Relaxed crystal structures

CaMgO2 (R-3m), relaxed in r2SCAN+U:
{"group": "R-3m", "cell": {"a": 3.187, "c": 15.668}, "sites": [["Ca", "3a", 0, 0, 0], ["Mg", "3b", 0, 0, 0.5], ["O", "6c", 0, 0, 0.2419]]}
